Relaxed crystal structures

BaSi2O5 (P21/c), relaxed in r2SCAN:
{"group": "P2_1/c", "cell": {"a": 5.27, "b": 14.217, "c": 5.57, "beta": 115.62}, "sites": [["Ba", "4e", 0.1867, 0.0754, 0.3594], ["Si", "4e", 0.1241, 0.6969, 0.7515], ["Si", "4e", 0.487, 0.6374, 0.4929], ["O", "4e", 0.0041, 0.2414, 0.5334], ["O", "4e", 0.1694, 0.116, 0.8521], ["O", "4e", 0.3099, 0.608, 0.6712], ["O", "4e", 0.3559, 0.5762, 0.2239], ["O", "4e", 0.4402, 0.7492, 0.432]]}

BaAlTaO5 (Cmce), relaxed in r2SCAN:
{"group": "Cmce", "cell": {"a": 5.758, "b": 10.11, "c": 14.527}, "sites": [["Ba", "8f", 0, 0.6649, 0.0796], ["Ta", "8f", 0, 0.3359, 0.1755], ["Al", "8f", 0, 0.0004, 0.1297], ["O", "8e", 0.25, 0.2557, 0.25], ["O", "16g", 0.2454, 0.4151, 0.0918], ["O", "8f", 0, 0.4887, 0.2499], ["O", "8f", 0, 0.168, 0.0957]]}

BaSi2O5 (P3121), relaxed in r2SCAN:
{"group": "P3_121", "cell": {"a": 7.358, "c": 7.358}, "sites": [["Ba", "3a", 0.4121, 0, "1/3"], ["Si", "3a", 0.8821, 0, "1/3"], ["Si", "3b", 0.4276, 0, "5/6"], ["O", "3b", 0.955, 0, "5/6"], ["O", "6c", 0.1284, 0.5935, 0.3195], ["O", "6c", 0.1474, 0.3448, 0.0456]]}

BaSi2O5 (P21/c), relaxed in r2SCAN:
{"group": "P2_1/c", "cell": {"a": 5.663, "b": 8.099, "c": 10.213, "beta": 91.46}, "sites": [["Ba", "4e", 0.993, 0.1183, 0.3255], ["Si", "4e", 0.4536, 0.2676, 0.0799], ["Si", "4e", 0.5131, 0.4086, 0.3372], ["O", "4e", 0.2451, 0.388, 0.0416], ["O", "4e", 0.6191, 0.2853, 0.4547], ["O", "4e", 0.6342, 0.3408, 0.1992], ["O", "4e", 0.3616, 0.0902, 0.1427], ["O", "4e", 0.2361, 0.4078, 0.3303]]}

Ba3FeSi2O8 (C2/m), relaxed in r2SCAN:
{"group": "C2/m", "cell": {"a": 9.602, "b": 5.737, "c": 7.314, "beta": 91.99}, "sites": [["Ba", "2a", 0, 0, 0], ["Ba", "4i", 0.3352, 0, 0.3315], ["Fe", "2c", 0, 0, 0.5], ["Si", "4i", 0.3287, 0, 0.7686], ["O", "4i", 0.1686, 0, 0.6742], ["O", "4i", 0.3236, 0, 0.9869], ["O", "8j", 0.0925, 0.2683, 0.3117]]}

BaThSiO5 (P21/c), relaxed in r2SCAN:
{"group": "P2_1/c", "cell": {"a": 9.331, "b": 7.902, "c": 7.169, "beta": 109.77}, "sites": [["Ba", "4e", 0.0992, 0.1538, 0.3943], ["Th", "4e", 0.4916, 0.6286, 0.2222], ["Si", "4e", 0.2228, 0.565, 0.4692], ["O", "4e", 0.2532, 0.4234, 0.6491], ["O", "4e", 0.1666, 0.4639, 0.2622], ["O", "4e", 0.4028, 0.6281, 0.5137], ["O", "4e", 0.1213, 0.7235, 0.4821], ["O", "4e", 0.431, 0.3725, 0.0705]]}
